Relaxed point defects in LiAsGe3Te5 (Cm)

Each is one defect in a periodic cell, named by the atoms that it adds and removes. Nearby atoms may have rearranged, and its site needn't be the most stable one. Unless it was free, the lattice is the bulk crystal's, which may come from another functional.

Li in place of one Te atom (As5Ge15Li6Te24, charge +1), relaxed in r2SCAN+rVV10:
50
Lattice="-5.3626 0 9.0827 -7.0015 10.3791 0.0075 -7.0015 -10.3791 0.0075" pbc="T T T"
Li -6.981 -6.198 0.072
Li -0.12 -0.009 0.105
Li -6.982 6.194 0.065
Li -7.111 -2.208 0.226
Li -7.115 2.199 0.237
Te -9.104 -4.163 0.946
Te -9.108 4.168 0.947
Te -2.178 -1.961 0.968
Te -2.18 1.97 0.972
Te -9.024 0.001 1.059
As -4.031 0 1.147
As -10.89 -2.083 1.918
As -10.868 2.058 1.918
As -10.979 -6.207 2.192
As -10.984 6.183 2.192
Te -5.892 -6.256 2.668
Te -5.894 6.274 2.66
Te -5.838 -2.037 2.76
Te -12.835 0.012 2.835
Te -5.832 2.046 2.771
Ge -7.746 -0.008 3.622
Ge -7.655 -4.119 3.816
Ge -7.655 4.112 3.83
Ge -14.788 -2.082 3.99
Ge -14.792 2.073 4.005
Te -9.708 -2.181 4.443
Te -9.701 2.193 4.447
Te -9.706 -6.192 4.534
Te -9.706 6.209 4.533
Te -16.7 0.008 4.631
Ge -4.756 -2.022 5.516
Ge -11.9 -0.006 5.458
Ge -4.746 2.009 5.528
Ge -11.669 -4.084 5.615
Ge -11.67 4.076 5.613
Li -9.27 0.002 6.243
Te -13.568 -6.254 6.478
Te -13.499 -2.046 6.494
Te -6.44 0.002 6.471
Te -13.496 2.056 6.499
Te -13.565 6.261 6.467
Ge -15.742 -0.008 7.272
Ge -8.711 -6.26 7.587
Ge -8.427 -2.31 7.557
Ge -8.428 2.306 7.56
Ge -8.707 6.242 7.585
Te -10.481 -4.112 8.185
Te -10.482 4.114 8.189
Te -17.472 -2.033 8.275
Te -17.472 2.032 8.284

Li in place of one Te atom (As5Ge15Li6Te24, charge +3), loosely relaxed in r2SCAN+rVV10:
50
Lattice="-5.3626 0 9.0827 -7.0015 10.3791 0.0075 -7.0015 -10.3791 0.0075" pbc="T T T"
Li -6.951 -2.296 0.013
Li -6.942 2.299 0.023
Li -6.981 -6.367 0.11
Li -0.111 -0.013 0.131
Li -6.987 6.344 0.107
Li -11.058 -0.013 0.761
Te -9.003 -4.12 0.87
Te -1.99 -2.083 0.917
Te -1.975 2.091 0.925
Te -9.01 4.129 0.881
As -4.11 -0.018 1.707
As -10.814 -6.338 2.058
As -10.812 6.316 2.06
As -10.741 -2.4 2.168
As -10.762 2.392 2.18
Te -5.791 -2.076 2.583
Te -5.782 2.102 2.593
Te -12.724 -4.141 2.665
Te -12.727 4.171 2.674
Te -12.855 0.013 2.869
Ge -14.668 -2.064 3.838
Ge -7.708 -0.01 3.793
Ge -7.719 -4.198 3.926
Ge -14.676 2.061 3.851
Ge -7.705 4.184 3.917
Te -9.636 -6.225 4.468
Te -9.573 -2.13 4.523
Te -16.612 0.008 4.517
Te -9.572 2.151 4.524
Te -9.631 6.243 4.463
Ge -4.718 -2.07 5.511
Ge -11.818 -0.005 5.457
Ge -4.712 2.049 5.523
Ge -11.665 -4.18 5.617
Ge -11.66 4.166 5.621
Te -6.543 -0.001 6.216
Te -13.482 -6.21 6.383
Te -13.448 -2.091 6.367
Te -13.447 2.1 6.383
Te -13.487 6.218 6.384
Ge -15.634 -0.013 7.034
Ge -15.615 -4.091 7.517
Ge -15.624 4.068 7.528
Ge -8.572 -2.169 7.578
Ge -8.561 2.144 7.588
Te -10.447 -8.396 8.07
Te -10.396 -4.203 8.132
Te -10.385 4.199 8.134
Te -10.446 8.388 8.054
Te -10.358 0.003 8.288

Li in place of one Te atom (As5Ge15Li6Te24, charge -1), loosely relaxed in r2SCAN+rVV10:
50
Lattice="-5.3626 0 9.0827 -7.0015 10.3791 0.0075 -7.0015 -10.3791 0.0075" pbc="T T T"
Li -6.765 2.324 0.014
Li -7.172 -6.124 0.112
Li -7.006 -2.297 0.058
Li -0.078 -0.012 0.101
Li -7.183 6.042 0.124
Li -9.545 1.031 0.521
Te -2.035 -2.105 0.832
Te -8.931 3.902 0.83
Te -9.044 -4.064 0.866
Te -2.043 2.012 0.851
As -10.559 -1.362 1.911
As -3.726 0.022 1.936
As -4.05 -4.082 1.962
As -3.958 4.123 1.99
As -11.132 1.863 2.323
Te -5.825 -2.011 2.568
Te -5.749 1.995 2.604
Te -5.887 -6.154 2.684
Te -12.88 -0.106 2.685
Te -5.826 6.136 2.74
Ge -7.742 -4.16 3.729
Ge -7.608 4.186 3.728
Ge -7.773 0.013 3.892
Ge -14.759 2.021 3.903
Ge -14.797 -2.15 3.952
Te -9.646 -6.265 4.426
Te -9.682 -1.955 4.377
Te -9.679 6.183 4.448
Te -9.738 2.023 4.611
Te -16.531 -0.033 4.778
Ge -11.753 -4.219 5.475
Ge -11.614 -0.008 5.649
Ge -4.693 2.016 5.599
Ge -11.766 4.142 5.557
Ge -11.707 8.22 5.605
Te -6.558 -4.16 6.346
Te -6.479 -0.046 6.341
Te -13.471 -6.281 6.375
Te -13.457 -2.135 6.387
Te -13.492 2.026 6.38
Ge -15.612 -0.179 7.391
Ge -15.566 -4.122 7.491
Ge -8.681 -2.119 7.496
Ge -8.664 2.002 7.484
Ge -15.615 4.047 7.545
Te -10.362 4.182 8.115
Te -10.476 8.252 8.106
Te -10.395 -4.243 8.213
Te -10.499 -0.028 8.21
Te -17.43 1.951 8.158

Li in place of one Te atom (As5Ge15Li6Te24, charge -3), loosely relaxed in r2SCAN+rVV10:
50
Lattice="-5.3626 0 9.0827 -7.0015 10.3791 0.0075 -7.0015 -10.3791 0.0075" pbc="T T T"
Li -0.211 -0.01 0.053
Te -9.042 -4.099 0.863
Te -2.083 -2.081 0.889
Te -9.067 0.006 0.905
Te -2.072 2.079 0.883
Te -9.052 4.116 0.856
As -3.966 -0.015 1.685
As -4.096 -4.015 1.781
As -10.964 -2.107 1.753
As -10.97 2.094 1.757
As -4.09 4 1.788
Te -5.882 -2.049 2.578
Te -12.875 0.011 2.65
Te -5.891 2.069 2.58
Te -5.872 -6.202 2.686
Te -5.869 6.225 2.679
Ge -7.873 -8.316 3.684
Ge -7.883 8.308 3.679
Ge -7.977 -4.239 3.831
Ge -7.972 4.236 3.836
Te -2.691 0.009 4.344
Te -9.778 -6.273 4.492
Te -9.763 -2.056 4.534
Te -9.759 2.075 4.537
Te -9.776 6.288 4.499
Ge -11.642 -4.07 5.298
Ge -11.65 4.067 5.309
Ge -5.26 -1.876 5.364
Ge -11.853 -0.004 5.393
Ge -5.273 1.863 5.359
Te -6.608 -4.122 6.367
Te -13.558 -2.082 6.362
Te -13.569 2.1 6.362
Te -6.603 4.129 6.362
Ge -6.564 -0.002 6.538
Li -17.894 0.004 6.826
Ge -8.401 -1.813 7.115
Ge -8.406 1.815 7.142
Ge -8.681 -6.136 7.422
Ge -15.292 -0.003 7.442
Ge -8.672 6.125 7.42
Te -10.493 0.004 8.171
Te -10.465 4.141 8.244
Te -10.485 -4.146 8.253
Te -17.477 -2.155 8.377
Te -17.478 2.159 8.38
Li -12.398 -6.158 9.039
Li -12.474 -2.12 9.023
Li -12.478 2.118 9.024
Li -12.388 6.136 9.031

Li in place of one Te atom (As5Ge15Li6Te24, charge -2, atomic moments summing to 0.5 μB), relaxed in r2SCAN+rVV10:
50
Lattice="-5.3626 0 9.0827 -7.0015 10.3791 0.0075 -7.0015 -10.3791 0.0075" pbc="T T T"
Li -0.225 -0.009 0.021
Te -9.044 -4.104 0.863
Te -2.064 -2.062 0.875
Te -9.063 0.005 0.934
Te -2.06 2.066 0.872
Te -9.052 4.12 0.853
As -3.954 -0.013 1.661
As -4.091 -4.032 1.786
As -10.981 -2.099 1.786
As -10.985 2.089 1.784
As -4.09 4.018 1.788
Te -5.878 -2.045 2.618
Te -5.887 2.064 2.614
Te -5.855 -6.193 2.68
Te -12.871 0.011 2.661
Te -5.852 6.215 2.674
Ge -7.861 -8.305 3.735
Ge -7.867 8.293 3.74
Ge -7.99 -4.232 3.836
Ge -7.985 4.229 3.845
Te -2.655 0.005 4.31
Te -9.78 -6.271 4.496
Te -9.741 -2.053 4.508
Te -9.738 2.076 4.512
Te -9.78 6.286 4.506
Ge -11.622 -4.054 5.252
Ge -5.211 -1.954 5.318
Ge -5.23 1.938 5.31
Ge -11.636 4.046 5.271
Ge -11.854 -0.005 5.369
Ge -6.674 -0.003 6.32
Te -6.609 -4.124 6.359
Te -13.561 -2.081 6.356
Te -13.575 2.097 6.355
Te -6.603 4.136 6.356
Li -17.879 0.004 6.729
Ge -8.413 -1.895 7.241
Ge -8.41 1.884 7.244
Ge -8.703 -6.158 7.459
Ge -15.295 -0.006 7.474
Ge -8.697 6.147 7.462
Te -10.469 0.005 8.215
Te -10.464 -4.116 8.279
Te -10.458 4.121 8.275
Te -10.516 -8.234 8.373
Te -10.51 8.242 8.372
Li -12.407 -6.146 9.027
Li -12.492 -2.119 9.02
Li -12.497 2.113 9.017
Li -12.398 6.13 9.016

Ge in place of one Li atom (As5Ge16Li4Te25, charge +1), relaxed in r2SCAN+rVV10:
50
Lattice="-5.3626 0 9.0827 -7.0015 10.3791 0.0075 -7.0015 -10.3791 0.0075" pbc="T T T"
Li -7.022 -6.196 0.121
Li -7.056 -2.11 0.131
Li -7.059 2.086 0.132
Li -7.02 6.173 0.117
Ge -14.04 -0.008 0.209
Te -9.076 0.006 0.831
Te -2.01 2.067 0.843
Te -9.052 -4.135 0.867
Te -2.014 -2.056 0.852
Te -9.058 4.145 0.869
As -10.807 -2.133 2.012
As -3.803 -0.014 2.049
As -10.798 2.098 2.006
As -10.905 -6.243 2.12
As -10.905 6.209 2.121
Te -5.811 -6.206 2.65
Te -5.813 6.224 2.645
Te -5.812 -2.066 2.652
Te -12.822 0.007 2.675
Te -5.814 2.087 2.654
Ge -7.637 -4.148 3.819
Ge -14.689 -2.101 3.841
Ge -7.679 -0.013 3.799
Ge -14.694 2.085 3.842
Ge -7.639 4.134 3.821
Te -9.644 -2.077 4.431
Te -2.649 0.007 4.445
Te -9.643 2.087 4.429
Te -9.668 -6.218 4.48
Te -9.667 6.227 4.481
Ge -11.693 -4.147 5.59
Ge -4.713 -2.083 5.574
Ge -11.684 -0.009 5.612
Ge -4.713 2.066 5.572
Ge -11.69 4.13 5.589
Te -13.525 -2.057 6.346
Te -6.572 0.004 6.298
Te -13.523 2.065 6.344
Te -13.529 -6.214 6.361
Te -13.526 6.219 6.358
Ge -8.631 -2.07 7.492
Ge -15.689 -0.011 7.521
Ge -8.63 2.048 7.49
Ge -15.618 4.163 7.519
Ge -8.617 6.188 7.514
Te -10.501 -8.299 8.135
Te -10.465 -4.148 8.116
Te -10.481 0 8.121
Te -10.466 4.145 8.118
Te -10.508 8.299 8.141

Ge in place of one Li atom (As5Ge16Li4Te25, charge -1), relaxed in r2SCAN+rVV10:
50
Lattice="-5.3626 0 9.0827 -7.0015 10.3791 0.0075 -7.0015 -10.3791 0.0075" pbc="T T T"
Li -7.015 -6.18 0.114
Li -7.043 -2.131 0.112
Li -7.041 2.072 0.106
Li -7.044 6.166 0.077
Ge -14.024 -0.024 0.207
Te -9.041 -4.103 0.85
Te -2.028 -2.005 0.858
Te -9.113 0.041 0.901
Te -2.052 2.062 0.942
Te -9.094 4.138 0.868
As -3.768 0.094 1.8
As -10.769 1.986 1.774
As -10.96 -6.289 2.05
As -10.871 -2.095 1.967
As -10.971 6.155 2.096
Te -5.797 2.086 2.631
Te -5.84 -6.208 2.676
Te -5.846 -2.033 2.669
Te -12.8 0.03 2.684
Te -5.869 6.229 2.656
Ge -7.61 -4.14 3.763
Ge -7.744 -0.011 3.826
Ge -14.725 -2.061 3.88
Ge -14.799 2.039 3.897
Ge -7.677 4.092 3.877
Te -9.711 -6.216 4.489
Te -9.686 -2.046 4.452
Te -9.693 6.225 4.475
Te -16.682 0.03 4.611
Te -9.665 2.09 4.607
Ge -11.622 -8.35 5.547
Ge -4.743 -2.052 5.543
Ge -11.733 -4.14 5.591
Ge -11.576 0.041 5.603
Ge -11.694 4.092 5.594
Te -6.563 0.029 6.315
Te -13.515 -6.221 6.419
Te -13.523 -2.008 6.39
Te -13.519 2.065 6.419
Te -13.537 6.235 6.369
Ge -8.672 2.054 7.324
Ge -8.615 -6.229 7.448
Ge -8.617 -2.045 7.444
Ge -15.722 -0.005 7.367
Ge -15.578 -4.193 7.487
Te -10.483 -8.288 8.14
Te -10.449 -4.131 8.116
Te -10.447 4.159 8.147
Te -10.45 0.021 8.171
Te -10.503 8.32 8.156

Ge in place of one As atom (As4Ge16Li5Te25, charge -1), loosely relaxed in r2SCAN+rVV10:
50
Lattice="-5.3626 0 9.0827 -7.0015 10.3791 0.0075 -7.0015 -10.3791 0.0075" pbc="T T T"
Li -7.108 -6.268 0.112
Li -7.069 -2.085 0.131
Li -0.131 -0.017 0.095
Li -7.072 2.057 0.128
Li -7.115 6.253 0.116
Te -2.06 -2.106 0.829
Te -2.06 2.111 0.828
Te -9.068 -4.138 0.852
Te -9.059 0.002 0.895
Te -9.071 4.143 0.855
As -10.884 -2.083 2.034
Ge -3.839 -0.005 1.973
As -10.877 2.049 2.035
As -10.895 -6.241 2.065
As -10.894 6.208 2.062
Te -5.837 -6.225 2.641
Te -5.834 -2.072 2.65
Te -12.853 0.007 2.613
Te -5.833 2.085 2.646
Te -5.837 6.239 2.644
Ge -7.644 -4.132 3.777
Ge -7.68 -0.012 3.796
Ge -7.651 4.123 3.782
Ge -14.696 -2.051 3.853
Ge -14.701 2.034 3.855
Te -9.675 -6.219 4.447
Te -9.679 -2.067 4.435
Te -9.678 2.079 4.435
Te -9.673 6.228 4.445
Te -9.633 -10.375 4.463
Ge -11.726 -4.169 5.574
Ge -4.708 -2.077 5.553
Ge -11.697 -0.007 5.583
Ge -4.701 2.058 5.55
Ge -11.726 4.151 5.572
Te -13.529 -6.234 6.346
Te -6.52 0 6.339
Te -13.529 6.24 6.346
Te -13.527 -2.068 6.371
Te -13.527 2.076 6.372
Ge -8.674 -6.254 7.512
Ge -8.65 -2.116 7.502
Ge -15.655 -0.015 7.511
Ge -8.651 2.093 7.501
Ge -8.674 6.231 7.511
Te -10.492 -8.314 8.14
Te -10.501 -4.162 8.136
Te -10.484 -0.002 8.131
Te -10.502 4.159 8.136
Te -10.491 8.309 8.144

Ge in place of one Te atom (As5Ge16Li5Te24, charge +2), loosely relaxed in r2SCAN+rVV10:
50
Lattice="-5.3626 0 9.0827 -7.0015 10.3791 0.0075 -7.0015 -10.3791 0.0075" pbc="T T T"
Li -7.078 -6.146 0.1
Li -0.122 0.028 0.106
Li -6.95 2.165 0.072
Li -7.15 6.126 0.155
Te -8.94 -3.715 0.723
Ge -9.008 -0.851 0.832
Te -2.013 -2.085 0.87
Te -2.02 2.133 0.89
Te -9.018 4.007 0.904
As -10.847 6.226 2.009
As -10.979 -1.852 2.078
As -3.777 -0.029 2.069
As -3.997 4.053 2.112
As -11.046 2.165 2.199
Te -5.716 -2.042 2.601
Te -5.749 2.035 2.633
Te -5.812 -6.202 2.656
Te -12.905 0.059 2.674
Te -5.963 6.073 2.748
Ge -7.794 -4.15 3.829
Ge -14.686 -2.102 3.835
Ge -7.817 -0.027 3.799
Ge -7.657 4.171 3.778
Ge -14.737 2.076 3.918
Te -9.649 6.186 4.439
Te -9.658 -6.212 4.477
Te -9.688 -2.026 4.451
Te -16.619 -0.009 4.537
Te -9.754 2.03 4.508
Ge -11.745 -4.161 5.545
Ge -4.769 -2.086 5.485
Ge -11.719 0.046 5.568
Ge -4.73 2.036 5.617
Ge -11.712 4.127 5.611
Te -6.535 -4.154 6.298
Te -13.532 -2.071 6.32
Te -6.549 -0.015 6.274
Te -13.5 -6.204 6.381
Te -13.541 2.038 6.418
Ge -15.618 -4.056 7.428
Ge -8.643 -2.046 7.542
Ge -15.714 -0.158 7.635
Ge -8.617 2.157 7.567
Ge -15.587 4.039 7.553
Te -10.592 8.261 8.037
Te -10.376 -4.185 8.075
Te -10.462 0.048 8.08
Te -17.449 1.977 8.139
Te -10.417 4.229 8.131
Li -12.05 -2.168 9.05

Ge in place of one Te atom (As5Ge16Li5Te24, charge -2), loosely relaxed in r2SCAN+rVV10:
50
Lattice="-5.3626 0 9.0827 -7.0015 10.3791 0.0075 -7.0015 -10.3791 0.0075" pbc="T T T"
Li -7.033 -6.213 0.102
Li -7.117 -1.935 0.132
Li -0.105 -0.006 0.061
Li -7.111 1.936 0.129
Li -7.033 6.198 0.108
Te -9.069 -4.085 0.847
Te -9.073 4.088 0.847
Te -2.069 -2.109 0.855
Te -2.07 2.116 0.851
Ge -9.129 0 1.098
As -10.635 -1.838 1.931
As -10.644 1.827 1.942
As -10.907 -6.219 2.059
As -3.838 -0.01 2.092
As -10.907 6.201 2.06
Te -5.861 -2.061 2.613
Te -12.882 0.004 2.621
Te -5.86 2.078 2.614
Te -5.903 -6.175 2.676
Te -5.912 6.172 2.684
Ge -7.746 0.001 3.589
Ge -7.614 -4.203 3.762
Ge -14.612 -2.076 3.824
Ge -14.616 2.063 3.821
Ge -7.608 4.203 3.757
Te -9.715 -6.215 4.447
Te -9.675 -2.029 4.432
Te -9.68 2.043 4.436
Te -2.673 0.001 4.484
Te -9.718 6.222 4.451
Ge -11.695 -4.153 5.544
Ge -11.653 0 5.539
Ge -11.692 4.138 5.546
Ge -4.72 -2.058 5.605
Ge -4.724 2.045 5.603
Te -13.543 -6.223 6.358
Te -13.542 -2.054 6.373
Te -6.56 0.002 6.369
Te -13.544 2.058 6.372
Te -13.542 6.231 6.362
Ge -8.671 -6.228 7.494
Ge -8.621 -2.086 7.495
Ge -8.617 2.066 7.489
Ge -8.668 6.215 7.495
Ge -15.532 -0.01 7.784
Te -10.505 -8.284 8.144
Te -10.493 -4.151 8.148
Te -10.501 0.001 8.12
Te -10.492 4.15 8.147
Te -10.506 8.279 8.141

Ge in place of one Te atom (As5Ge16Li5Te24, charge +1, atomic moments summing to 0.6 μB), relaxed in r2SCAN+rVV10:
50
Lattice="-5.3626 0 9.0827 -7.0015 10.3791 0.0075 -7.0015 -10.3791 0.0075" pbc="T T T"
Li -7.062 -6.159 0.091
Li -0.136 0.039 0.103
Li -6.958 2.127 0.086
Li -7.146 6.127 0.16
Te -8.929 -3.654 0.721
Te -2.038 -2.098 0.84
Ge -8.969 -0.763 0.85
Te -2.026 2.143 0.863
Te -9.009 4.001 0.884
As -10.843 6.241 2.016
As -10.921 -1.823 2.062
As -3.786 -0.011 2.065
As -4.014 4.062 2.128
As -11.053 2.171 2.186
Te -5.819 -6.196 2.645
Te -5.717 -2.059 2.611
Te -12.911 0.062 2.665
Te -5.766 2.032 2.652
Te -5.95 6.099 2.723
Ge -7.792 -4.132 3.834
Ge -14.672 -2.104 3.814
Ge -7.83 -0.04 3.793
Ge -7.648 4.196 3.78
Ge -14.731 2.07 3.905
Te -9.659 6.188 4.444
Te -9.678 -6.222 4.48
Te -9.703 -2.045 4.468
Te -16.629 -0.015 4.512
Te -9.747 2.044 4.496
Ge -11.751 -4.192 5.548
Ge -4.749 -2.091 5.524
Ge -11.704 0.049 5.569
Ge -4.722 2.028 5.626
Ge -11.722 4.133 5.617
Te -6.547 -4.149 6.302
Te -13.533 -2.08 6.285
Te -6.551 -0.029 6.275
Te -13.511 -6.236 6.404
Te -13.543 2.037 6.413
Ge -15.629 -4.041 7.436
Ge -8.662 -2.079 7.512
Ge -8.629 2.15 7.535
Ge -15.6 4.025 7.547
Ge -15.649 -0.185 7.666
Te -10.4 -4.224 8.091
Te -10.472 0.034 8.09
Te -10.429 4.229 8.127
Te -10.591 8.257 8.084
Te -17.431 1.953 8.153
Li -12.036 -2.137 9.072

Ge in place of one Te atom (As5Ge16Li5Te24, charge -1, atomic moments summing to 0.6 μB), relaxed in r2SCAN+rVV10:
50
Lattice="-5.3626 0 9.0827 -7.0015 10.3791 0.0075 -7.0015 -10.3791 0.0075" pbc="T T T"
Li -7.048 -6.219 0.104
Li -7.069 -1.982 0.092
Li -0.086 -0.009 0.099
Li -7.067 1.977 0.094
Li -7.049 6.202 0.105
Te -2.082 2.106 0.848
Te -9.081 -4.084 0.867
Te -2.084 -2.1 0.85
Te -9.081 4.085 0.869
Ge -9.098 0 1.089
As -10.61 -1.831 1.969
As -10.626 1.818 1.976
As -10.908 -6.196 2.052
As -3.855 -0.016 2.072
As -10.907 6.173 2.057
Te -5.866 -2.05 2.633
Te -5.867 2.062 2.635
Te -5.925 -6.192 2.678
Te -12.899 0.001 2.658
Te -5.933 6.194 2.681
Ge -7.611 -4.212 3.77
Ge -14.604 -2.065 3.824
Ge -7.711 -0.002 3.761
Ge -14.608 2.054 3.819
Ge -7.603 4.208 3.762
Te -9.715 -6.198 4.447
Te -9.718 6.207 4.449
Te -9.688 -2.035 4.458
Te -2.688 0.001 4.469
Te -9.698 2.04 4.461
Ge -11.687 -4.15 5.53
Ge -4.703 -2.065 5.55
Ge -11.66 -0.002 5.541
Ge -11.687 4.14 5.531
Ge -4.704 2.051 5.552
Te -6.552 0.009 6.334
Te -13.527 -6.212 6.369
Te -13.549 -2.044 6.386
Te -13.553 2.049 6.384
Te -13.532 6.224 6.371
Ge -8.658 -6.241 7.498
Ge -8.65 -2.096 7.485
Ge -8.649 2.085 7.483
Ge -8.659 6.231 7.495
Ge -15.561 -0.007 7.753
Te -10.513 -8.311 8.093
Te -10.495 -4.149 8.126
Te -10.499 0.002 8.111
Te -10.498 4.154 8.125
Te -10.515 8.31 8.089

As in place of one Li atom (As6Ge15Li4Te25, charge +2), loosely relaxed in r2SCAN+rVV10:
50
Lattice="-5.3626 0 9.0827 -7.0015 10.3791 0.0075 -7.0015 -10.3791 0.0075" pbc="T T T"
Li -7.019 -6.188 0.098
Li -7.062 -2.103 0.127
Li -7.062 2.093 0.127
Li -7.019 6.176 0.092
As -14.1 -0.005 0.304
Te -1.996 -2.026 0.832
Te -9.069 0.011 0.834
Te -1.992 2.049 0.824
Te -9.056 -4.125 0.876
Te -9.062 4.137 0.875
As -10.788 -2.148 1.96
As -10.773 2.134 1.956
As -10.962 -6.213 2.136
As -3.848 -0.002 2.058
As -10.96 6.199 2.138
Te -5.812 -6.201 2.629
Te -5.815 6.229 2.624
Te -5.815 -2.058 2.651
Te -12.856 0.011 2.655
Te -5.816 2.089 2.653
Ge -7.656 -4.135 3.832
Ge -14.737 -2.099 3.838
Ge -7.702 -0.006 3.805
Ge -14.744 2.094 3.842
Ge -7.657 4.135 3.835
Te -9.639 -2.076 4.413
Te -2.661 0.011 4.443
Te -9.638 2.098 4.411
Te -9.684 -6.2 4.478
Te -9.685 6.219 4.479
Ge -11.707 -4.128 5.587
Ge -4.729 -2.075 5.576
Ge -11.713 -0.003 5.597
Ge -4.726 2.069 5.575
Ge -11.702 4.125 5.586
Te -13.537 -2.043 6.326
Te -6.567 0.008 6.304
Te -13.533 2.06 6.325
Te -13.529 -6.202 6.365
Te -13.526 6.217 6.362
Ge -8.627 -6.204 7.519
Ge -8.62 -2.052 7.457
Ge -15.686 -0.007 7.522
Ge -8.619 2.041 7.458
Ge -8.626 6.184 7.523
Te -10.496 -8.304 8.136
Te -10.451 -4.122 8.103
Te -10.494 0.004 8.08
Te -10.455 4.127 8.106
Te -10.502 8.308 8.142

As in place of one Ge atom (As6Ge14Li5Te25, charge +1), relaxed in r2SCAN+rVV10:
50
Lattice="-5.3626 0 9.0827 -7.0015 10.3791 0.0075 -7.0015 -10.3791 0.0075" pbc="T T T"
Li -7.112 -6.25 0.119
Li -7.091 -2.089 0.137
Li -0.101 -0.016 0.119
Li -7.09 2.065 0.135
Li -7.112 6.221 0.117
Te -2.099 -2.076 0.828
Te -2.095 2.08 0.826
Te -9.082 -4.137 0.857
Te -9.078 0.002 0.858
Te -9.085 4.144 0.86
As -10.863 -6.259 2.044
As -10.872 -2.095 2.037
As -10.875 2.055 2.039
As -10.859 6.217 2.045
As -3.889 -0.021 2.086
Te -5.842 -6.218 2.616
Te -5.833 -2.066 2.636
Te -5.834 2.08 2.634
Te -5.842 6.23 2.615
Te -12.833 0.003 2.659
Ge -7.66 -4.175 3.816
Ge -14.658 -2.094 3.787
Ge -7.654 -0.011 3.818
Ge -14.658 2.074 3.789
Ge -7.658 4.155 3.814
Te -9.65 -6.238 4.43
Te -9.673 -2.068 4.438
Te -2.647 0.002 4.443
Te -9.675 2.073 4.439
Te -9.65 6.243 4.431
Ge -11.682 -4.178 5.544
Ge -11.684 4.157 5.544
Ge -4.702 -2.076 5.57
As -11.75 -0.015 5.618
Ge -4.704 2.055 5.57
Te -13.525 -6.226 6.344
Te -13.506 -2.071 6.327
Te -6.514 0.001 6.349
Te -13.511 2.078 6.329
Te -13.526 6.229 6.344
Ge -8.683 -6.261 7.523
Ge -8.655 -2.128 7.475
Ge -15.677 -0.013 7.523
Ge -8.652 2.1 7.475
Ge -8.681 6.234 7.521
Te -10.55 -0.003 8.05
Te -10.497 -8.319 8.133
Te -10.488 -4.172 8.104
Te -10.485 4.164 8.102
Te -10.497 8.307 8.136

As in place of one Ge atom (As6Ge14Li5Te25, charge -1), relaxed in r2SCAN+rVV10:
50
Lattice="-5.3626 0 9.0827 -7.0015 10.3791 0.0075 -7.0015 -10.3791 0.0075" pbc="T T T"
Li -7.11 -6.126 0.125
Li -7.027 -2.127 0.116
Li -0.081 -0.005 0.064
Li -7.027 2.119 0.118
Li -7.111 6.115 0.12
Te -9.028 -4.128 0.873
Te -2.104 -2.038 0.883
Te -2.106 2.056 0.887
Te -9.031 4.152 0.874
Te -9.034 0.005 1.073
As -3.734 -0.005 1.844
As -10.876 -1.978 1.931
As -10.872 1.961 1.935
As -10.913 -6.248 2.025
As -10.916 6.226 2.026
Te -12.802 0.013 2.589
Te -5.851 -6.231 2.663
Te -5.797 -2.042 2.712
Te -5.794 2.073 2.716
Te -5.852 6.263 2.657
Ge -7.85 -0.003 3.709
Ge -7.666 -4.125 3.815
Ge -7.666 4.124 3.824
Ge -14.719 -2.084 3.865
Ge -14.724 2.076 3.872
Te -9.669 -6.222 4.454
Te -9.685 -2.053 4.521
Te -9.686 2.079 4.528
Te -9.67 6.246 4.453
Te -16.656 0.009 4.579
Ge -4.753 -2.011 5.512
Ge -4.743 2.008 5.524
Ge -11.748 -4.151 5.573
Ge -11.628 -0.001 5.564
Ge -11.743 4.145 5.571
Te -13.499 -6.251 6.412
Te -13.515 -2.046 6.398
Te -13.51 2.066 6.4
Te -13.503 6.272 6.404
Te -6.514 0.011 6.463
As -15.797 -0.005 7.263
Ge -8.664 -2.049 7.409
Ge -8.664 2.035 7.412
Ge -15.586 -4.158 7.507
Ge -15.589 4.15 7.508
Te -10.484 0.002 8.129
Te -10.455 -4.159 8.163
Te -17.367 -2.012 8.185
Te -17.367 2.025 8.187
Te -10.455 4.171 8.164

As in place of one Te atom (As6Ge15Li5Te24, charge +1), relaxed in r2SCAN+rVV10:
50
Lattice="-5.3626 0 9.0827 -7.0015 10.3791 0.0075 -7.0015 -10.3791 0.0075" pbc="T T T"
Li -7.134 -6.228 0.116
Li -7.064 -2.014 0.097
Li -14.045 -0.003 0.121
Li -7.072 2.011 0.091
Li -7.14 6.223 0.11
Te -2.093 -2.053 0.791
Te -9.067 -0.002 0.828
Te -2.092 2.049 0.795
Te -9.067 -4.159 0.872
Te -9.075 4.154 0.863
As -10.847 -6.261 2.016
As -10.855 6.221 2.025
As -10.881 -2.076 2.056
As -3.888 -0.023 2.073
As -10.881 2.048 2.052
Te -5.814 -6.242 2.622
Te -5.812 -2.061 2.62
Te -5.808 2.063 2.611
Te -5.815 6.25 2.609
Te -12.768 0.001 2.683
Ge -7.656 -4.177 3.805
Ge -14.685 -2.089 3.784
Ge -7.655 -0.014 3.813
Ge -14.686 2.058 3.795
Ge -7.65 4.153 3.796
Te -9.629 -6.25 4.422
Te -9.597 -2.077 4.428
Te -2.648 0.001 4.424
Te -9.597 2.091 4.42
Te -9.628 6.253 4.419
Ge -11.702 -4.147 5.548
Ge -4.726 -2.069 5.545
Ge -4.731 2.04 5.544
Ge -11.696 4.133 5.548
Ge -11.654 -0.004 5.773
Te -13.477 -6.201 6.322
Te -13.511 -2.041 6.32
Te -13.506 2.057 6.326
Te -13.471 6.197 6.325
Te -6.532 -0.008 6.362
Ge -8.683 -6.173 7.524
Ge -15.704 0.015 7.521
Ge -8.674 6.209 7.537
Ge -8.896 -1.83 7.569
Ge -8.887 1.888 7.569
Te -10.503 -8.289 8.078
Te -10.507 -4.087 8.098
As -10.527 0.029 8.073
Te -10.504 4.127 8.113
Te -10.496 8.318 8.085
